Relaxed structures: Pm-3m LaCd(110) on I4/mcm Fe2B(211)

4 cells of LaCd(110) on 3 of Fe2B(211), with [1-11] along [01-1]; the film is strained by −1.0% and −4.2% in the plane and +3.2% along its normal. The learned potential PET-MAD placed the film on the substrate, for up to three pairs of terminations. DFT then relaxed up to 6 Å on each side of the interface, with the rest of the substrate held and the rest of the film rigid, and the same atoms of each slab alone.

The strained slab of Pm-3m LaCd(110) alone (20 Cd and 20 La atoms), relaxed in r2SCAN+rVV10:
40
Lattice="-0.9547 6.5392 0 -12.504 0 0 0 0 25.6" pbc="T T F"
La -2.674 1.395 7.025
La -9.406 4.673 7.027
La -6.051 3.03 7.115
La -12.781 6.303 7.115
Cd -8.943 1.403 7.335
Cd -12.294 3.035 7.329
Cd -3.163 4.664 7.332
Cd -6.516 6.301 7.326
Cd -1.131 0.627 9.813
Cd -4.244 2.141 9.802
Cd -7.86 3.894 9.81
Cd -10.977 5.418 9.805
La -7.218 0.641 10.078
La -10.662 2.133 10.082
La -1.444 3.913 10.08
La -4.885 5.396 10.08
Cd -8.943 1.385 12.805
La -2.691 1.385 12.805
Cd -12.308 3.019 12.805
La -6.056 3.019 12.805
La -9.42 4.654 12.805
Cd -3.168 4.654 12.805
La -12.785 6.289 12.805
Cd -6.533 6.289 12.805
La -7.26 0.567 15.535
La -10.624 2.202 15.535
La -1.485 3.837 15.535
La -4.85 5.471 15.535
Cd -1.003 0.571 15.815
Cd -4.368 2.205 15.815
Cd -7.732 3.84 15.815
Cd -11.097 5.475 15.815
Cd -8.937 1.385 18.274
Cd -12.301 3.019 18.274
Cd -3.162 4.654 18.274
Cd -6.527 6.289 18.274
La -2.687 1.382 18.544
La -6.052 3.017 18.544
La -9.417 4.652 18.544
La -12.781 6.287 18.544
